Relaxed point defects in FeMo3S4 (P-1)

Each is one defect in a periodic cell, named by the atoms that it adds and removes. Nearby atoms may have rearranged, and its site needn't be the most stable one. Unless it was free, the lattice is the bulk crystal's, which may come from another functional.

One Mo vacancy (Fe16Mo47S64), relaxed in r2SCAN:
127
Lattice="-0.3455 -1.8078 12.9272 1.4565 -12.0644 -6.3805 12.4577 -2.6497 19.3566" pbc="T T T"
Fe 1.009 -7.146 -2.66
S 2.539 -11.569 -1.796
S 1.778 -8.247 -0.717
Mo 2.52 -10.319 0.301
Mo 1.831 -3.872 0.331
Mo 3.727 -8.008 0.647
S 3.487 -12.249 1.525
S 2.869 -5.791 1.485
Mo 4.725 -10.196 1.783
S 2.535 -9.165 2.488
S 1.884 -2.689 2.484
Fe 0.69 -7.976 3.859
Fe 0.035 -1.485 3.865
S 5.719 -11.168 4.037
S 1.732 -5.912 4.635
S 2.367 -12.397 4.665
Mo 3.522 -10.131 4.74
Mo 2.867 -3.644 4.726
S 4.767 -8.074 5.013
S 1.566 -9.082 5.769
Mo 3.88 -5.835 5.85
S 0.93 -2.619 5.769
Mo 4.518 -12.316 5.888
Mo 5.768 -9.989 6.2
Mo 2.298 -11.231 6.812
Mo 8.805 -11.219 6.822
Mo 1.666 -4.767 6.798
Mo 3.543 -8.911 7.122
Mo 2.909 -2.429 7.118
S 5.86 -5.658 7.201
S 6.503 -12.148 7.251
S 3.309 -13.153 7.989
S 9.85 -13.114 7.965
S 2.695 -6.677 7.952
Mo 3.918 -4.62 8.239
Mo 4.533 -11.095 8.277
S 5.063 -2.35 8.328
S 5.694 -8.831 8.356
S 2.405 -10.048 8.951
S 8.859 -10.034 8.97
S 1.721 -3.586 8.951
Fe 6.702 -6.777 9.141
Fe 7.212 -13.211 9.272
Fe 7.008 -8.871 10.306
Fe -0.096 -2.4 10.282
Fe 6.417 -2.369 10.26
S 5.45 -12.058 10.485
S 4.899 -5.594 10.483
S 8.671 -13.254 11.118
S 1.557 -6.829 11.098
S 8.037 -6.782 11.085
Mo 9.816 -11.001 11.209
Mo 2.703 -4.565 11.191
S 4.518 -9.014 11.524
S 3.924 -2.502 11.474
S 7.864 -9.967 12.247
S 0.758 -3.518 12.217
S 7.243 -3.467 12.208
Mo 4.328 -13.207 12.326
Mo 10.825 -13.187 12.341
Mo 3.718 -6.758 12.319
Mo 5.559 -10.881 12.637
Mo 4.951 -4.409 12.635
Mo 7.978 -5.63 13.243
Mo 8.61 -12.122 13.287
Mo 9.856 -9.787 13.599
Mo 2.732 -3.344 13.575
Mo 9.23 -3.297 13.554
S 6.313 -13.05 13.689
S 12.809 -13.009 13.692
S 5.689 -6.564 13.677
S 9.637 -14.03 14.448
S 8.998 -7.544 14.406
Mo 10.865 -11.973 14.726
Mo 3.738 -5.532 14.705
Mo 10.23 -5.488 14.685
S 5.516 -9.739 14.813
S 12.02 -9.722 14.816
S 4.877 -3.268 14.802
S 8.662 -10.935 15.437
S 8.036 -4.442 15.391
Fe 7.201 -14.156 15.634
Fe 13.737 -14.101 15.62
Fe 6.547 -7.656 15.607
Fe 6.225 -3.264 16.727
Fe 6.824 -9.747 16.794
S 4.721 -6.489 16.943
S 11.21 -6.463 16.923
S 11.857 -12.93 16.957
S 7.866 -7.689 17.548
S 8.523 -14.172 17.59
Mo 9.014 -5.417 17.63
Mo 9.663 -11.903 17.674
S 3.734 -3.392 17.941
S 10.246 -3.362 17.912
S 10.876 -9.845 17.957
S 7.717 -10.866 18.708
S 7.07 -4.37 18.664
Mo 10.68 -14.083 18.801
Mo 10.016 -7.609 18.76
Mo 11.928 -11.736 19.105
Mo 4.779 -5.303 19.094
Mo 11.266 -5.277 19.072
Mo 7.806 -6.534 19.705
Mo 9.057 -4.202 20.015
S 12.68 -13.896 20.137
Mo 9.701 -10.684 20.055
S 11.996 -7.438 20.109
S 8.821 -8.446 20.871
Mo 10.059 -6.391 21.147
Mo 10.723 -12.867 21.182
S 11.202 -4.123 21.233
S 11.848 -10.593 21.267
S 7.866 -5.35 21.855
Fe 12.857 -8.529 22.047
Fe 13.482 -15.02 22.093
S 11.67 -13.844 23.427
S 11.036 -7.366 23.388
Mo 8.842 -6.321 24.096
S 10.703 -10.752 24.417
S 10.082 -4.266 24.37
Mo 9.843 -8.511 25.227
Mo 11.094 -6.182 25.538
Mo 11.725 -12.663 25.579
S 11.827 -8.347 26.584
S 11.034 -5.031 27.694
Fe 12.702 -9.478 28.505
